Relaxed surfaces of NiGa (Pm-3m)

Miller indices refer to the conventional cell with roughly a = 2.9 Å. A slab's termination, or an adsorbate's site, needn't be the most stable one. Unless it was free, the lattice is the bulk crystal's, which may come from another functional.

A (110) slab with H2O added as an adsorbate (Ga8H2Ni8O), relaxed in r2SCAN with the first 8 atoms held:
19
Lattice="2.8779 4.0699 0 -2.8779 4.0699 0 0 0 20.0849" pbc="T T F"
Ga -1.439 4.07 5.611
Ga 1.439 4.07 5.611
Ni 0 2.035 5.837
Ni 0 6.105 5.837
Ga -1.439 2.035 7.745
Ga 1.439 2.035 7.745
Ni 0 0 7.836
Ni 0 4.07 7.836
Ni 0.004 2.035 9.76
Ga -1.439 4.068 9.835
Ga 1.439 4.077 9.821
Ni -0.004 6.105 9.76
Ni 0.012 4.082 11.73
Ni 2.865 4.082 11.73
Ga -1.439 2.054 11.983
Ga 1.439 2.055 12.049
H -2.197 5.026 14.509
H -0.681 5.026 14.509
O -1.439 5.622 14.572

A (110) slab with H2O added as an adsorbate (Ga8H2Ni8O), relaxed in r2SCAN with the first 8 atoms held:
19
Lattice="2.8779 4.0699 0 -2.8779 4.0699 0 0 0 20.0849" pbc="T T F"
Ga -1.439 4.07 5.611
Ga 1.439 4.07 5.611
Ni 0 2.035 5.837
Ni 0 6.105 5.837
Ga -1.439 2.035 7.745
Ga 1.439 2.035 7.745
Ni 0 0 7.836
Ni 0 4.07 7.836
Ni 0 6.097 9.735
Ni 0 2.036 9.763
Ga -1.444 4.069 9.842
Ga 1.444 4.069 9.842
Ni 0 4.08 11.748
Ni 0 0.025 11.761
Ga -1.45 2.052 11.982
Ga 1.45 2.052 11.982
H -2.121 4.306 14.821
H 2.121 4.306 14.821
O 0 0.817 14.949

A (110) slab with NH3 added as an adsorbate (Ga8H3NNi8), relaxed in r2SCAN with the first 8 atoms held:
20
Lattice="2.8779 4.0699 0 -2.8779 4.0699 0 0 0 20.0849" pbc="T T F"
Ga -1.439 4.07 5.611
Ga 1.439 4.07 5.611
Ni 0 2.035 5.837
Ni 0 6.105 5.837
Ga -1.439 2.035 7.745
Ga 1.439 2.035 7.745
Ni 0 0 7.836
Ni 0 4.07 7.836
Ni 0 2.087 9.722
Ni 0 6.052 9.727
Ga -1.509 4.069 9.89
Ga 1.508 4.069 9.889
Ni 0 4.066 11.74
Ga -1.434 2.03 11.87
Ga -1.441 6.097 11.87
Ni -0.002 8.129 12.041
N 2.815 4.059 14.127
H 1.841 4.062 14.413
H 0.395 0.808 14.512
H 0.388 7.303 14.507

A (110) slab with NH3 added as an adsorbate (Ga8H3NNi8), relaxed in r2SCAN with the first 8 atoms held:
20
Lattice="2.8779 4.0699 0 -2.8779 4.0699 0 0 0 20.0849" pbc="T T F"
Ga -1.439 4.07 5.611
Ga 1.439 4.07 5.611
Ni 0 2.035 5.837
Ni 0 6.105 5.837
Ga -1.439 2.035 7.745
Ga 1.439 2.035 7.745
Ni 0 0 7.836
Ni 0 4.07 7.836
Ni -0.014 2.033 9.776
Ga -1.439 4.086 9.811
Ga 1.439 4.051 9.815
Ni 0.014 6.103 9.776
Ni -2.873 4.066 11.703
Ni -0.005 4.066 11.703
Ga 1.439 2.035 11.986
Ga 1.439 6.098 12.045
N 1.439 6.072 14.287
H -0.608 1.514 14.601
H -1.439 2.957 14.627
H 0.608 5.584 14.601
